Relaxed point defects in La3Cu3Sb4 (I-43d)

Each is one defect in a periodic cell, named by the atoms that it adds and removes. Nearby atoms may have rearranged, and its site needn't be the most stable one. Unless it was free, the lattice is the bulk crystal's, which may come from another functional.

One interstitial H atom (Cu18HLa18Sb24, charge +1), loosely relaxed in r2SCAN:
61
Lattice="0 0 -9.8885 0 9.8885 0 14.8327 4.9442 -4.9442" pbc="T T T"
Sb 14.024 9.123 -14.057
La 14.807 12.365 -13.606
Sb 11.556 13.14 -13.147
Cu 13.568 4.939 -12.365
La 8.628 4.958 -12.369
La 11.092 9.886 -12.362
Sb 11.568 6.64 -11.59
Sb 8.162 8.198 -11.588
La 4.94 7.358 -11.166
La 14.805 7.421 -11.135
Cu 9.908 12.388 -11.143
Sb 5.694 4.138 -10.66
Sb 14.04 10.661 -10.668
Sb 4.317 10.513 -10.505
La 2.434 3.754 -9.864
Cu 7.406 6.184 -9.862
Cu 12.363 8.647 -9.904
Cu 2.477 8.654 -9.884
La 7.479 11.17 -9.872
La 12.347 13.599 -9.886
Sb 0.757 0.785 -9.123
Sb 9.092 4.186 -9.119
Sb 10.65 10.672 -9.113
La 9.869 7.427 -8.658
Cu 14.824 12.332 -8.65
Cu 4.949 2.472 -8.622
Sb 13.111 6.648 -8.193
Sb 3.224 6.655 -8.187
Sb 6.584 8.216 -8.2
Cu 1.204 4.967 -7.412
La 6.146 4.955 -7.409
Cu 11.103 4.959 -7.425
Cu 8.632 9.872 -7.396
La 13.551 9.893 -7.419
La 3.63 9.891 -7.343
Sb 3.211 3.255 -6.635
Sb 6.627 11.585 -6.64
Sb 13.106 13.136 -6.642
Cu 4.933 7.438 -6.159
Cu 14.83 7.447 -6.178
La 9.877 12.37 -6.188
Sb 9.095 5.732 -5.736
Sb 0.743 9.11 -5.71
Sb 10.644 9.11 -5.72
Cu 7.427 3.718 -4.97
Cu 2.443 1.253 -4.905
La 2.451 6.187 -4.938
La 12.344 6.186 -4.944
La 7.403 8.66 -4.941
Cu 12.346 11.123 -4.941
Sb 5.695 5.72 -4.172
Sb 4.133 9.133 -4.138
La 4.946 2.496 -3.757
Cu 9.891 7.405 -3.718
Sb 8.176 11.602 -3.252
Sb 1.663 3.25 -3.238
Cu 3.679 4.917 -2.468
La 1.145 9.868 -2.474
Cu 6.179 9.912 -2.485
H 3.248 1.684 -1.671
Sb 1.687 6.642 -1.695

One interstitial H atom (Cu18HLa18Sb24, charge -1), loosely relaxed in r2SCAN:
61
Lattice="0 0 -9.8885 0 9.8885 0 14.8327 4.9442 -4.9442" pbc="T T T"
Sb 14.051 9.115 -14.035
Sb 11.583 13.104 -13.105
La 8.635 4.941 -12.37
Cu 13.626 4.895 -12.32
La 11.144 9.86 -12.344
Sb 11.618 6.597 -11.558
Sb 8.196 8.196 -11.575
La 4.962 7.435 -11.137
Cu 9.901 12.357 -11.102
Sb 5.701 4.186 -10.664
Sb 4.16 10.686 -10.678
Sb 14.064 10.67 -10.644
La 2.438 3.753 -9.881
Cu 7.431 6.181 -9.867
Cu 12.391 8.637 -9.876
Cu 2.504 8.671 -9.886
La 12.372 13.579 -9.865
La 7.392 11.15 -9.836
Sb 0.786 0.772 -9.094
Sb 9.098 4.159 -9.112
Sb 10.656 10.649 -9.104
Cu 4.878 2.542 -8.693
La 0.018 7.412 -8.65
La 9.913 7.385 -8.654
Sb 13.149 6.622 -8.19
Sb 3.256 6.672 -8.186
Sb 6.652 8.211 -8.182
Cu 8.701 9.815 -7.477
Cu 11.112 4.926 -7.409
Cu 1.216 4.957 -7.403
La 6.13 4.986 -7.41
La 3.705 9.924 -7.409
La 13.58 9.867 -7.399
Sb 6.473 11.712 -6.689
Sb 3.217 3.284 -6.642
Sb 13.119 13.118 -6.629
La 0.007 2.479 -6.182
Cu 4.988 7.471 -6.154
La 9.85 12.273 -6.149
H 8.638 10.441 -5.959
Sb 9.134 5.712 -5.712
Sb 10.87 8.921 -5.666
Sb 0.794 9.102 -5.693
Cu 7.427 3.717 -4.96
La 7.523 8.736 -4.97
Cu 2.487 1.259 -4.925
La 12.406 6.129 -4.915
La 2.497 6.188 -4.944
Cu 12.387 11.109 -4.923
Sb 5.708 5.741 -4.155
Sb 4.177 9.135 -4.164
La 4.951 2.495 -3.715
Cu 0.03 7.384 -3.686
Cu 9.926 7.378 -3.667
Sb 1.682 3.246 -3.246
Sb 8.193 11.598 -3.219
Cu 3.697 4.949 -2.463
La 1.228 9.884 -2.466
Cu 6.195 9.921 -2.488
Sb 1.707 6.649 -1.689
Cu 0.02 2.473 -1.229

One interstitial H atom (Cu18HLa18Sb24, atomic moments summing to 0.6 μB), loosely relaxed in r2SCAN:
61
Lattice="0 0 -9.8885 0 9.8885 0 14.8327 4.9442 -4.9442" pbc="T T T"
Sb 14.05 9.106 -14.043
Sb 11.582 13.113 -13.112
La 8.643 4.946 -12.358
Cu 13.619 4.906 -12.328
La 11.134 9.872 -12.334
Sb 11.612 6.615 -11.568
Sb 8.197 8.199 -11.568
La 4.957 7.432 -11.125
Cu 9.908 12.362 -11.103
Sb 5.712 4.185 -10.66
Sb 4.163 10.674 -10.677
Sb 14.07 10.665 -10.649
La 2.445 3.741 -9.886
Cu 7.44 6.188 -9.866
Cu 12.392 8.641 -9.88
Cu 2.5 8.664 -9.886
La 7.403 11.146 -9.866
La 12.375 13.586 -9.868
Sb 0.782 0.775 -9.1
Sb 9.1 4.161 -9.105
Sb 10.66 10.659 -9.088
Cu 4.895 2.512 -8.704
La 9.914 7.392 -8.657
La 0.018 7.412 -8.649
Sb 13.149 6.627 -8.192
Sb 3.257 6.658 -8.185
Sb 6.651 8.215 -8.173
Cu 11.124 4.936 -7.415
Cu 1.229 4.957 -7.4
La 6.153 4.983 -7.417
Cu 8.697 9.835 -7.436
La 3.687 9.902 -7.41
La 13.604 9.876 -7.41
Sb 6.484 11.692 -6.678
Sb 3.247 3.261 -6.638
Sb 13.128 13.12 -6.625
La 0.012 2.473 -6.179
Cu 4.976 7.454 -6.154
La 9.883 12.319 -6.146
H 8.565 10.462 -5.996
Sb 9.135 5.709 -5.711
Sb 10.821 8.995 -5.676
Sb 0.79 9.102 -5.697
Cu 7.431 3.711 -4.959
Cu 2.489 1.251 -4.926
La 12.396 6.131 -4.921
La 2.494 6.183 -4.935
La 7.47 8.67 -4.936
Cu 12.39 11.11 -4.92
Sb 5.717 5.727 -4.156
Sb 4.166 9.126 -4.159
La 4.945 2.486 -3.703
Cu 0.032 7.391 -3.691
Cu 9.927 7.398 -3.682
Sb 1.684 3.246 -3.245
Sb 8.198 11.593 -3.231
Cu 3.704 4.944 -2.459
La 1.224 9.886 -2.467
Cu 6.189 9.916 -2.489
Sb 1.711 6.645 -1.688
Cu 0.016 2.477 -1.231
